Relaxed surfaces of In2Si2O7 (P21/c)

Miller indices refer to the conventional cell with roughly a = 4.7 Å, b = 10.4 Å, c = 5.4 Å, beta = 96.5°. A slab's termination, or an adsorbate's site, needn't be the most stable one. Unless it was free, the lattice is the bulk crystal's, which may come from another functional.

A (010) slab (8 In, 28 O and 8 Si atoms), relaxed in r2SCAN with the first 26 atoms held:
44
Lattice="4.7043 0 0 -0.6649 5.372 0 0 0 34.1638" pbc="T T F"
O 1.447 2.902 11.228
O 3.999 1.257 11.477
O 3.667 3.943 12.342
O 1.78 0.216 12.591
In 2.586 2.191 12.92
Si 0.093 4.562 13.333
O 0.963 3.352 14.021
O 0 0 14.496
O 3.076 2.02 14.971
Si 3.946 0.81 15.658
In 1.454 3.181 16.071
O 2.26 5.156 16.401
O 0.373 1.429 16.649
O 0.04 4.115 17.515
O 2.592 2.47 17.763
In 1.786 0.495 18.092
Si 3.614 3.496 18.506
O 2.743 4.706 19.193
O -0.332 2.686 19.668
O 1.296 0.666 20.143
Si 0.426 1.876 20.831
In 2.253 4.877 21.244
O 1.447 2.902 21.573
O 3.999 1.257 21.821
O 3.667 3.943 22.687
O 1.78 0.216 22.936
O -0.136 4.348 7.164
O 2.79 2.17 7.345
In 1.853 0.398 7.846
Si 3.599 3.391 8.069
O 2.569 4.464 8.821
O -0.236 2.711 9.268
O 1.288 0.64 9.85
Si 0.426 1.887 10.48
In 2.255 4.859 10.906
In 2.588 2.173 23.258
Si 0.094 4.573 23.684
O 0.955 3.326 24.313
O 0.097 0.025 24.896
O 2.902 1.778 25.342
Si 3.932 0.705 26.095
In 1.521 3.084 26.318
O 2.457 4.856 26.819
O 0.196 1.662 27
